Relaxed structures from a DFT study of the reaction C2H5* → H* + C2H4(g) (β-hydride elimination; the group's β H atom goes to a surface Ga atom that is two bonds from its site) at two bonded surface atoms (Ga-C2H5 and N-H) on otherwise clean GaN(10-10)

They can include metastable forms and reference structures, such as a clean host or a free molecule. Learned potentials proposed many of the starting structures, and made any amorphous part.

A slab (C2Ga48H22N48), relaxed in r2SCAN+rVV10 with the first 48 atoms held:
120
Lattice="12.7076 0 0 0 10.3482 0 0 0 25" pbc="T T F"
H 0 4.658 6
H 3.177 4.658 6
H 6.354 4.658 6
H 9.531 4.658 6
H 0 9.832 6
H 3.177 9.832 6
H 6.354 9.832 6
H 9.531 9.832 6
H 0 2.281 6.529
H 3.177 2.281 6.529
H 6.354 2.281 6.529
H 9.531 2.281 6.529
H 0 7.455 6.529
H 3.177 7.455 6.529
H 6.354 7.455 6.529
H 9.531 7.455 6.529
Ga 0 0 7.483
Ga 3.177 0 7.483
Ga 6.354 0 7.483
Ga 9.531 0 7.483
N 0 1.949 7.483
N 3.177 1.949 7.483
N 6.354 1.949 7.483
N 9.531 1.949 7.483
Ga 0 5.174 7.483
Ga 3.177 5.174 7.483
Ga 6.354 5.174 7.483
Ga 9.531 5.174 7.483
N 0 7.123 7.483
N 3.177 7.123 7.483
N 6.354 7.123 7.483
N 9.531 7.123 7.483
Ga 1.589 2.587 8.4
Ga 4.765 2.587 8.4
Ga 7.942 2.587 8.4
Ga 11.119 2.587 8.4
N 1.589 4.536 8.4
N 4.765 4.536 8.4
N 7.942 4.536 8.4
N 11.119 4.536 8.4
Ga 1.589 7.761 8.4
Ga 4.765 7.761 8.4
Ga 7.942 7.761 8.4
Ga 11.119 7.761 8.4
N 1.589 9.71 8.4
N 4.765 9.71 8.4
N 7.942 9.71 8.4
N 11.119 9.71 8.4
N 1.597 1.931 10.222
N 4.766 1.923 10.212
N 7.933 1.932 10.225
N 11.121 1.926 10.224
Ga 1.587 5.127 10.243
Ga 4.765 5.138 10.232
Ga 7.943 5.127 10.244
Ga 11.119 5.13 10.249
N 1.588 7.093 10.22
N 4.766 7.099 10.22
N 7.942 7.093 10.22
N 11.119 7.096 10.221
Ga 1.587 10.317 10.243
Ga 4.766 10.312 10.242
Ga 7.943 10.316 10.244
Ga 11.119 10.309 10.246
Ga 0.008 2.583 11.113
Ga 3.2 2.57 11.142
Ga 6.329 2.569 11.144
Ga 9.526 2.584 11.108
Ga 0 7.762 11.106
Ga 3.174 7.769 11.097
Ga 6.357 7.77 11.098
Ga 9.531 7.761 11.106
N 0.003 4.521 11.169
N 3.19 4.517 11.157
N 6.341 4.516 11.16
N 9.528 4.522 11.169
N 0.001 9.697 11.163
N 3.175 9.698 11.155
N 6.356 9.7 11.159
N 9.53 9.697 11.163
N 0.005 1.907 13.007
N 3.199 1.928 12.987
N 6.331 1.928 13.001
N 9.531 1.907 13.001
Ga 3.14 5.122 13.02
Ga 6.388 5.123 13.022
N 0.001 7.076 12.997
N 3.176 7.068 12.989
N 6.355 7.069 12.992
N 9.528 7.077 12.999
Ga 0.004 5.127 13.094
Ga 9.53 5.129 13.096
Ga 0.001 10.309 13.089
Ga 3.172 10.334 13.071
Ga 6.357 10.333 13.08
Ga 9.531 10.308 13.088
Ga 1.612 2.706 13.65
Ga 7.927 2.712 13.629
Ga 11.121 2.724 13.637
Ga 1.591 7.902 13.626
Ga 4.764 7.913 13.593
Ga 7.94 7.905 13.63
Ga 11.119 7.898 13.634
N 1.598 4.512 13.898
N 4.764 4.497 13.859
N 7.933 4.51 13.898
N 11.12 4.515 13.898
N 1.594 9.689 13.885
N 4.763 9.69 13.86
N 7.938 9.693 13.89
N 11.119 9.688 13.891
Ga 4.763 2.515 14.042
H 4.763 4.819 14.827
H 2.68 1.023 15.82
C 4.622 2.017 15.94
H 5.17 1.085 16.097
H 2.58 2.761 16.201
C 3.162 1.844 16.364
H 5.107 2.787 16.549
H 3.061 1.608 17.428

A slab (Ga48H18N48), relaxed in r2SCAN+rVV10 with the first 48 atoms held:
114
Lattice="12.7076 0 0 0 10.3482 0 0 0 25" pbc="T T F"
H 0 4.658 6
H 3.177 4.658 6
H 6.354 4.658 6
H 9.531 4.658 6
H 0 9.832 6
H 3.177 9.832 6
H 6.354 9.832 6
H 9.531 9.832 6
H 0 2.281 6.529
H 3.177 2.281 6.529
H 6.354 2.281 6.529
H 9.531 2.281 6.529
H 0 7.455 6.529
H 3.177 7.455 6.529
H 6.354 7.455 6.529
H 9.531 7.455 6.529
Ga 0 0 7.483
Ga 3.177 0 7.483
Ga 6.354 0 7.483
Ga 9.531 0 7.483
N 0 1.949 7.483
N 3.177 1.949 7.483
N 6.354 1.949 7.483
N 9.531 1.949 7.483
Ga 0 5.174 7.483
Ga 3.177 5.174 7.483
Ga 6.354 5.174 7.483
Ga 9.531 5.174 7.483
N 0 7.123 7.483
N 3.177 7.123 7.483
N 6.354 7.123 7.483
N 9.531 7.123 7.483
Ga 1.589 2.587 8.4
Ga 4.765 2.587 8.4
Ga 7.942 2.587 8.4
Ga 11.119 2.587 8.4
N 1.589 4.536 8.4
N 4.765 4.536 8.4
N 7.942 4.536 8.4
N 11.119 4.536 8.4
Ga 1.589 7.761 8.4
Ga 4.765 7.761 8.4
Ga 7.942 7.761 8.4
Ga 11.119 7.761 8.4
N 1.589 9.71 8.4
N 4.765 9.71 8.4
N 7.942 9.71 8.4
N 11.119 9.71 8.4
N 1.584 1.926 10.221
N 4.775 1.93 10.223
N 7.946 1.921 10.214
N 11.107 1.93 10.225
Ga 1.581 5.133 10.242
Ga 4.772 5.14 10.231
Ga 7.952 5.128 10.244
N 1.591 7.096 10.224
N 4.764 7.1 10.22
N 7.941 7.094 10.221
N 11.121 7.094 10.218
Ga 1.58 10.308 10.242
Ga 4.773 10.315 10.242
Ga 7.951 10.309 10.247
Ga 11.111 10.315 10.248
Ga 11.113 5.126 10.25
Ga 3.178 2.576 11.085
Ga 6.39 2.571 11.137
Ga 12.691 2.584 11.108
Ga 3.177 7.771 11.097
Ga 6.358 7.77 11.1
Ga 9.534 7.762 11.111
Ga 12.701 7.761 11.107
Ga 9.505 2.578 11.166
N 0.006 4.522 11.17
N 3.191 4.518 11.17
N 6.338 4.514 11.155
N 9.529 4.518 11.162
N -0.001 9.697 11.162
N 3.176 9.702 11.156
N 6.354 9.7 11.159
N 9.532 9.695 11.166
N 3.16 1.914 12.992
N 6.392 1.925 12.993
N 9.503 1.921 13.013
N 12.706 1.905 12.999
Ga 6.453 5.12 13.016
Ga 3.121 5.154 13.025
N 0.001 7.077 12.999
N 3.183 7.085 13.004
N 6.339 7.063 12.988
N 9.54 7.058 12.986
Ga 9.51 5.099 13.096
Ga 12.691 5.131 13.096
Ga 3.167 10.303 13.071
Ga 6.38 10.328 13.085
Ga 9.524 10.334 13.105
Ga 12.698 10.307 13.087
Ga 4.79 2.603 13.589
Ga 1.567 2.731 13.632
Ga 11.091 2.708 13.638
Ga 1.579 7.905 13.634
Ga 4.778 7.933 13.61
Ga 7.951 7.867 13.624
Ga 11.108 7.896 13.634
N 1.595 4.524 13.908
N 4.765 4.479 13.871
N 7.938 4.514 13.9
N 11.119 4.502 13.894
N 7.942 9.65 13.864
N 1.588 9.695 13.888
N 4.767 9.718 13.875
N 11.117 9.685 13.892
Ga 7.96 2.64 14.09
H 4.788 4.727 14.86
H 7.902 1.999 15.501
